Relaxed crystal structures

Mn3FeN (P4/mmm), relaxed in r2SCAN:
{"group": "P4/mmm", "cell": {"a": 3.927, "c": 3.862}, "sites": [["Mn", "1a", 0, 0, 0], ["Fe", "1c", 0.5, 0.5, 0], ["Mn", "2e", 0, 0.5, 0.5], ["N", "1d", 0.5, 0.5, 0.5]]}

Mn4FeIr3 (P4/mmm), relaxed in r2SCAN:
{"group": "P4/mmm", "cell": {"a": 3.832, "c": 7.354}, "sites": [["Mn", "4i", 0, 0.5, 0.2518], ["Fe", "1a", 0, 0, 0], ["Ir", "1b", 0, 0, 0.5], ["Ir", "1c", 0.5, 0.5, 0], ["Ir", "1d", 0.5, 0.5, 0.5]]}

Mn2FeIr5 (P4/mmm), relaxed in r2SCAN:
{"group": "P4/mmm", "cell": {"a": 3.84, "c": 7.43}, "sites": [["Fe", "1a", 0, 0, 0], ["Ir", "1c", 0.5, 0.5, 0], ["Mn", "1b", 0, 0, 0.5], ["Mn", "1d", 0.5, 0.5, 0.5], ["Ir", "4i", 0, 0.5, 0.2531]]}

Mn5Fe2Ir9 (I4/mmm), relaxed in r2SCAN:
{"group": "I4/mmm", "cell": {"a": 7.744, "c": 7.263}, "sites": [["Ir", "2a", 0, 0, 0], ["Mn", "2b", 0, 0, 0.5], ["Fe", "4c", 0, 0.5, 0], ["Mn", "8h", 0.2458, 0.2458, 0], ["Ir", "16n", 0, 0.2534, 0.253]]}

Mn4FeIr3N (P4/mmm), relaxed in r2SCAN:
{"group": "P4/mmm", "cell": {"a": 5.485, "c": 3.746}, "sites": [["Fe", "1a", 0, 0, 0], ["N", "1b", 0, 0, 0.5], ["Ir", "1c", 0.5, 0.5, 0], ["Ir", "2f", 0, 0.5, 0], ["Mn", "4k", 0.258, 0.258, 0.5]]}

Mn4FeIr3H (P4/mmm), relaxed in r2SCAN:
{"group": "P4/mmm", "cell": {"a": 5.465, "c": 3.65}, "sites": [["Fe", "1a", 0, 0, 0], ["H", "1b", 0, 0, 0.5], ["Ir", "1c", 0.5, 0.5, 0], ["Ir", "2f", 0, 0.5, 0], ["Mn", "4k", 0.2549, 0.2549, 0.5]]}

Mn3FeIr6 (P4/mmm), relaxed in r2SCAN:
{"group": "P4/mmm", "cell": {"a": 3.849, "c": 18.46}, "sites": [["Mn", "1a", 0, 0, 0], ["Mn", "1c", 0.5, 0.5, 0], ["Ir", "4i", 0, 0.5, 0.0998], ["Fe", "2g", 0, 0, 0.2002], ["Ir", "2h", 0.5, 0.5, 0.201], ["Ir", "4i", 0, 0.5, 0.303], ["Mn", "2g", 0, 0, 0.4008], ["Mn", "2h", 0.5, 0.5, 0.4024], ["Ir", "2e", 0, 0.5, 0.5]]}

Mn3FeIr6 (I4/mmm), relaxed in r2SCAN:
{"group": "I4/mmm", "cell": {"a": 3.85, "c": 36.87}, "sites": [["Mn", "2a", 0, 0, 0], ["Mn", "2b", 0, 0, 0.5], ["Ir", "8g", 0, 0.5, 0.0494], ["Mn", "4e", 0, 0, 0.0989], ["Mn", "4e", 0, 0, 0.4019], ["Ir", "8g", 0, 0.5, 0.1483], ["Fe", "4e", 0, 0, 0.1986], ["Ir", "4e", 0, 0, 0.3009], ["Ir", "4d", 0, 0.5, 0.25]]}

Mn3FeIr6 (Pmma), relaxed in r2SCAN:
{"group": "Pmma", "cell": {"a": 4.33, "b": 2.753, "c": 22.976}, "sites": [["Mn", "2e", 0.25, 0, 0.0359], ["Mn", "2e", 0.25, 0, 0.2341], ["Mn", "2e", 0.25, 0, 0.8374], ["Fe", "2e", 0.25, 0, 0.4349], ["Ir", "2e", 0.25, 0, 0.6349], ["Ir", "2f", 0.25, 0.5, 0.1337], ["Ir", "2f", 0.25, 0.5, 0.3342], ["Ir", "2f", 0.25, 0.5, 0.5348], ["Ir", "2f", 0.25, 0.5, 0.7372], ["Ir", "2f", 0.25, 0.5, 0.9358]]}
